Relaxed structures from a DFT study of CH2OH adsorbed on Co/Si-terminated CoSi(100)

They can include metastable forms and reference structures, such as a clean host or a free molecule. Learned potentials proposed many of the starting structures, and made any amorphous part.

A slab (CCo48H3OSi48), relaxed in rev-vdW-DF2 with the first 48 atoms held:
101
Lattice="12.4992 0 0 -3.1248 9.3744 0 0 0 22.5" pbc="T T F"
Co 0 2.219 6
Co 6.25 2.219 6
Co 3.125 5.344 6
Co 9.374 5.344 6
Co 0 8.469 6
Co 6.25 8.469 6
Si 0.983 0 6.055
Si 7.232 0 6.055
Si 4.107 3.125 6.055
Si 10.357 3.125 6.055
Si 0.983 6.25 6.055
Si 7.232 6.25 6.055
Si 4.687 0.58 6.874
Si 10.937 0.58 6.874
Co 2.468 1.562 6.929
Co 8.718 1.562 6.929
Si 1.562 3.704 6.874
Si 7.812 3.704 6.874
Co -0.657 4.687 6.929
Co 5.593 4.687 6.929
Si -1.562 6.829 6.874
Si 4.687 6.829 6.874
Co 2.468 7.812 6.929
Co 8.718 7.812 6.929
Co 4.687 2.468 8.21
Co 10.937 2.468 8.21
Co 1.562 5.593 8.21
Co 7.812 5.593 8.21
Co -1.562 8.718 8.21
Co 4.687 8.718 8.21
Si 0.58 1.562 8.264
Si 6.829 1.562 8.264
Si 3.704 4.687 8.264
Si 9.954 4.687 8.264
Si 0.58 7.812 8.264
Si 6.829 7.812 8.264
Co 5.344 0 9.139
Co 11.594 0 9.139
Si 3.125 0.983 9.084
Si 9.374 0.983 9.084
Co 2.219 3.125 9.139
Co 8.469 3.125 9.139
Si 0 4.107 9.084
Si 6.25 4.107 9.084
Co -0.906 6.25 9.139
Co 5.344 6.25 9.139
Si 3.125 7.232 9.084
Si 9.374 7.232 9.084
Co 0.011 2.212 10.426
Co 6.258 2.217 10.425
Co 3.141 5.341 10.425
Co 9.392 5.358 10.428
Co 0.013 8.465 10.421
Co 6.264 8.467 10.427
Si 7.233 0 10.491
Si 4.107 3.122 10.495
Si 10.358 3.125 10.482
Si 0.987 6.247 10.491
Si 7.238 6.258 10.495
Si -2.147 9.361 10.501
Si 4.693 0.568 11.302
Si 10.945 0.578 11.319
Co 2.483 1.526 11.31
Co 8.726 1.548 11.301
Si 1.576 3.689 11.298
Si 7.815 3.698 11.299
Co -0.635 4.653 11.3
Co 5.607 4.665 11.309
Si -1.541 6.814 11.299
Si 4.695 6.823 11.302
Co 2.486 7.785 11.309
Co 8.74 7.786 11.384
Co 4.727 2.481 12.615
Co 10.971 2.531 12.601
Co 1.626 5.606 12.602
Co 7.855 5.593 12.596
Co -1.527 8.706 12.616
Co 4.733 8.751 12.61
Si 0.593 1.538 12.809
Si 6.856 1.553 12.846
Si 3.742 4.662 12.847
Si 0.615 7.798 12.843
Si 6.848 7.798 12.8
Si 9.978 4.693 12.851
Co 11.545 0.002 13.45
Si 9.452 0.981 13.447
Co 2.212 3.059 13.403
Co 8.454 3.084 13.415
Co -0.85 6.174 13.372
Co 5.339 6.204 13.409
Co 2.216 9.321 13.405
Si 3.208 0.923 13.469
Si 0.113 4.054 13.456
Si 6.336 4.076 13.47
Si 3.228 7.198 13.469
Si 9.515 7.12 13.591
C 9.021 7.488 15.437
O 8.864 8.95 15.489
H -2.74 9.339 15.553
H 8.037 7.074 15.694
H 9.76 7.162 16.188

A slab (CCo48H3OSi48), relaxed in rev-vdW-DF2 with the first 48 atoms held:
101
Lattice="12.4992 0 0 -3.1248 9.3744 0 0 0 22.5" pbc="T T F"
Co 0 2.219 6
Co 6.25 2.219 6
Co 3.125 5.344 6
Co 9.374 5.344 6
Co 0 8.469 6
Co 6.25 8.469 6
Si 0.983 0 6.055
Si 7.232 0 6.055
Si 4.107 3.125 6.055
Si 10.357 3.125 6.055
Si 0.983 6.25 6.055
Si 7.232 6.25 6.055
Si 4.687 0.58 6.874
Si 10.937 0.58 6.874
Co 2.468 1.562 6.929
Co 8.718 1.562 6.929
Si 1.562 3.704 6.874
Si 7.812 3.704 6.874
Co -0.657 4.687 6.929
Co 5.593 4.687 6.929
Si -1.562 6.829 6.874
Si 4.687 6.829 6.874
Co 2.468 7.812 6.929
Co 8.718 7.812 6.929
Co 4.687 2.468 8.21
Co 10.937 2.468 8.21
Co 1.562 5.593 8.21
Co 7.812 5.593 8.21
Co -1.562 8.718 8.21
Co 4.687 8.718 8.21
Si 0.58 1.562 8.264
Si 6.829 1.562 8.264
Si 3.704 4.687 8.264
Si 9.954 4.687 8.264
Si 0.58 7.812 8.264
Si 6.829 7.812 8.264
Co 5.344 0 9.139
Co 11.594 0 9.139
Si 3.125 0.983 9.084
Si 9.374 0.983 9.084
Co 2.219 3.125 9.139
Co 8.469 3.125 9.139
Si 0 4.107 9.084
Si 6.25 4.107 9.084
Co -0.906 6.25 9.139
Co 5.344 6.25 9.139
Si 3.125 7.232 9.084
Si 9.374 7.232 9.084
Co 0.009 2.211 10.425
Co 6.261 2.219 10.426
Co 3.135 5.339 10.426
Co 9.386 5.351 10.425
Co 0.02 8.466 10.423
Co 6.266 8.474 10.425
Si 7.234 0.004 10.493
Si 4.107 3.122 10.495
Si 10.354 3.114 10.493
Si 0.985 6.245 10.494
Si 7.235 6.257 10.492
Si -2.138 9.371 10.483
Si 4.698 0.572 11.306
Si 10.947 0.554 11.34
Co 2.486 1.532 11.308
Co 8.724 1.538 11.325
Si 1.566 3.688 11.302
Si 7.812 3.712 11.289
Co -0.643 4.651 11.306
Co 5.604 4.668 11.307
Si -1.543 6.816 11.298
Si 4.691 6.822 11.299
Co 2.487 7.788 11.308
Co 8.74 7.799 11.332
Co 4.733 2.491 12.616
Co 10.954 2.457 12.604
Co 1.605 5.602 12.612
Co 7.856 5.636 12.611
Co -1.492 8.732 12.595
Co 4.735 8.741 12.603
Si 0.592 1.519 12.809
Si 3.728 4.663 12.848
Si 9.994 4.672 12.848
Si 0.625 7.792 12.846
Si 6.845 7.814 12.814
Si 6.862 1.552 12.859
Co 2.198 3.059 13.408
Co 8.444 3.125 13.367
Co -0.89 6.189 13.395
Co 5.332 6.204 13.407
Co 2.219 9.323 13.412
Si 3.224 0.942 13.47
Si 0.077 4.04 13.465
Si 6.339 4.085 13.457
Si 3.22 7.197 13.465
Si 9.508 7.167 13.468
Co 8.519 9.243 13.485
Si 9.399 0.985 13.586
O 11.223 0.356 15.464
C 9.766 0.61 15.463
H 11.667 1.223 15.546
H 6.176 9.042 15.783
H 9.531 1.406 16.186

A slab (CCo48H3OSi48), relaxed in rev-vdW-DF2 with the first 48 atoms held:
101
Lattice="12.4992 0 0 -3.1248 9.3744 0 0 0 22.5" pbc="T T F"
Co 0 2.219 6
Co 6.25 2.219 6
Co 3.125 5.344 6
Co 9.374 5.344 6
Co 0 8.469 6
Co 6.25 8.469 6
Si 0.983 0 6.055
Si 7.232 0 6.055
Si 4.107 3.125 6.055
Si 10.357 3.125 6.055
Si 0.983 6.25 6.055
Si 7.232 6.25 6.055
Si 4.687 0.58 6.874
Si 10.937 0.58 6.874
Co 2.468 1.562 6.929
Co 8.718 1.562 6.929
Si 1.562 3.704 6.874
Si 7.812 3.704 6.874
Co -0.657 4.687 6.929
Co 5.593 4.687 6.929
Si -1.562 6.829 6.874
Si 4.687 6.829 6.874
Co 2.468 7.812 6.929
Co 8.718 7.812 6.929
Co 4.687 2.468 8.21
Co 10.937 2.468 8.21
Co 1.562 5.593 8.21
Co 7.812 5.593 8.21
Co -1.562 8.718 8.21
Co 4.687 8.718 8.21
Si 0.58 1.562 8.264
Si 6.829 1.562 8.264
Si 3.704 4.687 8.264
Si 9.954 4.687 8.264
Si 0.58 7.812 8.264
Si 6.829 7.812 8.264
Co 5.344 0 9.139
Co 11.594 0 9.139
Si 3.125 0.983 9.084
Si 9.374 0.983 9.084
Co 2.219 3.125 9.139
Co 8.469 3.125 9.139
Si 0 4.107 9.084
Si 6.25 4.107 9.084
Co -0.906 6.25 9.139
Co 5.344 6.25 9.139
Si 3.125 7.232 9.084
Si 9.374 7.232 9.084
Co 0.015 2.217 10.428
Co 6.264 2.22 10.424
Co 3.135 5.34 10.428
Co 9.386 5.34 10.425
Co 0.011 8.466 10.428
Co 6.261 8.472 10.424
Si 7.235 0.003 10.491
Si 4.11 3.121 10.5
Si 10.359 3.124 10.489
Si 0.981 6.248 10.494
Si 7.231 6.242 10.491
Si -2.142 9.373 10.497
Si 4.694 0.577 11.304
Si 10.944 0.568 11.304
Co 2.494 1.538 11.314
Co 8.736 1.554 11.317
Si 1.571 3.695 11.307
Si 7.834 3.686 11.315
Co -0.642 4.658 11.314
Co 5.604 4.658 11.311
Si -1.559 6.815 11.305
Si 4.69 6.826 11.293
Co 2.481 7.79 11.307
Co 8.729 7.779 11.309
Co 4.762 2.505 12.636
Co 10.984 2.488 12.606
Co 1.604 5.616 12.613
Co 7.838 5.586 12.605
Co -1.519 8.733 12.614
Co 4.734 8.747 12.609
Si 0.614 1.547 12.841
Si 6.872 1.543 12.822
Si 9.958 4.639 12.836
Si 3.732 4.677 12.85
Si 0.604 7.792 12.846
Si 6.867 7.795 12.852
Co 2.218 3.072 13.416
Co -0.927 6.187 13.409
Co 5.336 6.217 13.375
Co 2.212 9.328 13.404
Co 8.471 9.319 13.401
Si 3.228 0.95 13.47
Si 9.483 0.933 13.487
Co 8.472 2.995 13.54
Si 0.096 4.066 13.473
Si 6.336 4.083 13.52
Si 3.221 7.201 13.458
Si 9.456 7.177 13.468
C 7.867 3.194 15.385
O 6.415 3.769 15.4
H 5.785 3.057 15.644
H 8.437 3.968 15.918
H 7.801 2.282 15.992

A slab (CCo48H3OSi48), relaxed in rev-vdW-DF2 with the first 48 atoms held:
101
Lattice="12.4992 0 0 -3.1248 9.3744 0 0 0 22.5" pbc="T T F"
Co 0 2.219 6
Co 6.25 2.219 6
Co 3.125 5.344 6
Co 9.374 5.344 6
Co 0 8.469 6
Co 6.25 8.469 6
Si 0.983 0 6.055
Si 7.232 0 6.055
Si 4.107 3.125 6.055
Si 10.357 3.125 6.055
Si 0.983 6.25 6.055
Si 7.232 6.25 6.055
Si 4.687 0.58 6.874
Si 10.937 0.58 6.874
Co 2.468 1.562 6.929
Co 8.718 1.562 6.929
Si 1.562 3.704 6.874
Si 7.812 3.704 6.874
Co -0.657 4.687 6.929
Co 5.593 4.687 6.929
Si -1.562 6.829 6.874
Si 4.687 6.829 6.874
Co 2.468 7.812 6.929
Co 8.718 7.812 6.929
Co 4.687 2.468 8.21
Co 10.937 2.468 8.21
Co 1.562 5.593 8.21
Co 7.812 5.593 8.21
Co -1.562 8.718 8.21
Co 4.687 8.718 8.21
Si 0.58 1.562 8.264
Si 6.829 1.562 8.264
Si 3.704 4.687 8.264
Si 9.954 4.687 8.264
Si 0.58 7.812 8.264
Si 6.829 7.812 8.264
Co 5.344 0 9.139
Co 11.594 0 9.139
Si 3.125 0.983 9.084
Si 9.374 0.983 9.084
Co 2.219 3.125 9.139
Co 8.469 3.125 9.139
Si 0 4.107 9.084
Si 6.25 4.107 9.084
Co -0.906 6.25 9.139
Co 5.344 6.25 9.139
Si 3.125 7.232 9.084
Si 9.374 7.232 9.084
Co 0.014 2.218 10.427
Co 6.263 2.215 10.42
Co 3.135 5.335 10.427
Co 9.383 5.343 10.425
Co 0.018 8.482 10.428
Co 6.265 8.465 10.425
Si 0.989 0.008 10.493
Si 4.103 3.111 10.501
Si 10.357 3.126 10.491
Si 0.983 6.248 10.482
Si 7.232 6.247 10.495
Si 4.111 9.371 10.491
Si 4.71 0.565 11.297
Si 10.942 0.573 11.301
Co 8.737 1.535 11.309
Si 1.573 3.7 11.325
Si 7.818 3.693 11.301
Co 5.607 4.649 11.31
Co -0.651 4.675 11.3
Si -1.56 6.825 11.3
Si 4.699 6.811 11.298
Co 2.489 7.775 11.299
Co 8.731 7.79 11.31
Co 2.492 1.538 11.382
Co 4.723 2.458 12.616
Co 10.983 2.502 12.612
Co 7.851 5.607 12.614
Co 1.595 5.651 12.602
Co -1.521 8.723 12.595
Co 4.75 8.728 12.602
Si 0.594 1.544 12.778
Si 6.866 1.548 12.841
Si 3.712 4.647 12.818
Si 9.98 4.681 12.847
Si 6.865 7.785 12.849
Si 0.604 7.82 12.853
Co 8.466 3.072 13.404
Si 0.063 4.116 13.447
Co -0.924 6.218 13.417
Co 5.334 6.179 13.4
Co 2.276 9.299 13.37
Co 8.462 9.332 13.409
Si 9.477 0.948 13.47
Co 2.152 3.12 13.475
Si 6.335 4.047 13.465
Si 3.235 7.175 13.453
Si 9.46 7.204 13.472
Si 3.279 0.875 13.593
C 2.731 1.145 15.437
O 2.432 2.584 15.472
H 1.827 0.562 15.675
H 1.69 2.758 16.078
H 3.523 0.926 16.172

A slab (CCo48H3OSi48), relaxed in rev-vdW-DF2 with the first 48 atoms held:
101
Lattice="12.4992 0 0 -3.1248 9.3744 0 0 0 22.5" pbc="T T F"
Co 0 2.219 6
Co 6.25 2.219 6
Co 3.125 5.344 6
Co 9.374 5.344 6
Co 0 8.469 6
Co 6.25 8.469 6
Si 0.983 0 6.055
Si 7.232 0 6.055
Si 4.107 3.125 6.055
Si 10.357 3.125 6.055
Si 0.983 6.25 6.055
Si 7.232 6.25 6.055
Si 4.687 0.58 6.874
Si 10.937 0.58 6.874
Co 2.468 1.562 6.929
Co 8.718 1.562 6.929
Si 1.562 3.704 6.874
Si 7.812 3.704 6.874
Co -0.657 4.687 6.929
Co 5.593 4.687 6.929
Si -1.562 6.829 6.874
Si 4.687 6.829 6.874
Co 2.468 7.812 6.929
Co 8.718 7.812 6.929
Co 4.687 2.468 8.21
Co 10.937 2.468 8.21
Co 1.562 5.593 8.21
Co 7.812 5.593 8.21
Co -1.562 8.718 8.21
Co 4.687 8.718 8.21
Si 0.58 1.562 8.264
Si 6.829 1.562 8.264
Si 3.704 4.687 8.264
Si 9.954 4.687 8.264
Si 0.58 7.812 8.264
Si 6.829 7.812 8.264
Co 5.344 0 9.139
Co 11.594 0 9.139
Si 3.125 0.983 9.084
Si 9.374 0.983 9.084
Co 2.219 3.125 9.139
Co 8.469 3.125 9.139
Si 0 4.107 9.084
Si 6.25 4.107 9.084
Co -0.906 6.25 9.139
Co 5.344 6.25 9.139
Si 3.125 7.232 9.084
Si 9.374 7.232 9.084
Co 0.012 2.218 10.428
Co 6.262 2.213 10.427
Co 3.141 5.349 10.431
Co 9.387 5.341 10.425
Co 0.009 8.467 10.422
Co 6.265 8.466 10.42
Si 0.981 0.004 10.49
Si 4.109 3.121 10.489
Si 10.357 3.123 10.495
Si 0.989 6.248 10.493
Si 7.234 6.246 10.492
Si 4.105 9.37 10.493
Si 4.704 0.573 11.316
Si 10.942 0.569 11.303
Co 2.483 1.544 11.31
Co 8.733 1.533 11.309
Si 1.57 3.698 11.307
Si 7.822 3.69 11.301
Co -0.64 4.663 11.309
Co 5.614 4.653 11.309
Si -1.561 6.821 11.298
Si 4.706 6.812 11.3
Co 8.734 7.785 11.312
Co 2.489 7.783 11.36
Co 4.725 2.503 12.609
Co 10.98 2.486 12.613
Co 1.612 5.607 12.611
Co 7.869 5.608 12.607
Co 4.724 8.718 12.593
Co -1.526 8.751 12.606
Si 6.845 1.527 12.846
Si 0.605 1.552 12.843
Si 9.991 4.667 12.848
Si 0.579 7.801 12.753
Si 6.855 7.798 12.841
Si 3.731 4.681 12.856
Co 2.209 3.075 13.422
Co 8.461 3.064 13.404
Co -0.906 6.207 13.403
Co 5.374 6.182 13.389
Co 8.46 9.321 13.407
Si 9.46 0.931 13.464
Si 3.212 0.955 13.467
Si 0.091 4.082 13.472
Si 6.355 4.056 13.462
Si 9.477 7.194 13.47
Co 2.188 9.324 13.457
Si 3.256 7.16 13.564
H 2.381 9.076 15.188
H 0.96 6.874 15.272
C 2.614 7.918 15.256
O 1.569 7.275 15.935
H 3.495 7.946 15.918
